Relaxed surfaces of NiMgSb2F16 (P-1)

Miller indices refer to the conventional cell with roughly a = 5.0 Å, b = 5.0 Å, c = 10.8 Å, alpha = 104.5°, beta = 90.4°, gamma = 90.2°. A slab's termination, or an adsorbate's site, needn't be the most stable one. Unless it was free, the lattice is the bulk crystal's, which may come from another functional.

A (001) slab (16 F, 1 Mg, 1 Ni and 2 Sb atoms), relaxed in r2SCAN+rVV10:
20
Lattice="4.9817 0 0 -0.0202 5.0251 0 0 0 23.5139" pbc="T T F"
F 2.971 4.951 7.134
F 4.563 2.26 7.391
Sb 3.693 1.012 8.451
F 2.217 2.127 8.667
F 0.272 0.047 8.761
F 2.928 4.936 9.875
F 4.365 2.246 10.046
F 0.718 3.869 11.341
F 1.388 1.49 11.375
Ni 4.884 2.361 11.757
Mg 2.383 4.874 11.757
F 3.399 3.232 12.139
F 4.069 0.853 12.173
F 0.422 2.476 13.468
F 1.839 4.811 13.639
F 2.57 2.595 14.847
F 4.515 4.675 14.753
Sb 1.094 3.71 15.063
F 0.224 2.462 16.123
F 1.795 4.796 16.38

A (001) slab (32 F, 2 Mg, 2 Ni and 4 Sb atoms), relaxed in r2SCAN+rVV10 with the first 26 atoms held:
40
Lattice="4.9817 0 0 -0.0202 5.0251 0 0 0 33.9644" pbc="T T F"
F 0.716 3.871 11.341
F 1.394 1.494 11.399
Ni 4.884 2.361 11.757
Mg 2.383 4.874 11.757
F 3.393 3.228 12.115
F 4.071 0.851 12.173
F 0.392 2.486 13.476
F 1.847 4.803 13.637
F 2.587 2.56 14.774
F 4.555 4.667 14.81
Sb 1.134 3.686 15.065
F 0.273 2.432 16.132
F 1.909 4.76 16.354
F 2.78 2.323 17.611
F 4.417 4.651 17.832
Sb 3.556 3.397 18.9
F 0.134 2.416 19.154
F 2.102 4.523 19.19
F 2.842 2.28 20.327
F 4.297 4.597 20.489
F 0.639 1.207 21.791
F 1.297 3.855 21.849
Mg 2.306 2.21 22.207
Ni 4.787 4.722 22.207
F 3.316 0.564 22.566
F 3.974 3.212 22.624
F 2.958 4.956 7.135
F 4.565 2.254 7.386
Sb 3.691 1.012 8.45
F 2.223 2.136 8.674
F 0.264 0.036 8.752
F 2.926 4.938 9.875
F 4.388 2.236 10.04
F 0.302 4.848 23.924
F 1.764 2.145 24.09
F 4.446 2.022 25.213
F 2.467 4.947 25.29
Sb 1.019 1.046 25.515
F 0.125 4.829 26.579
F 1.731 2.127 26.83
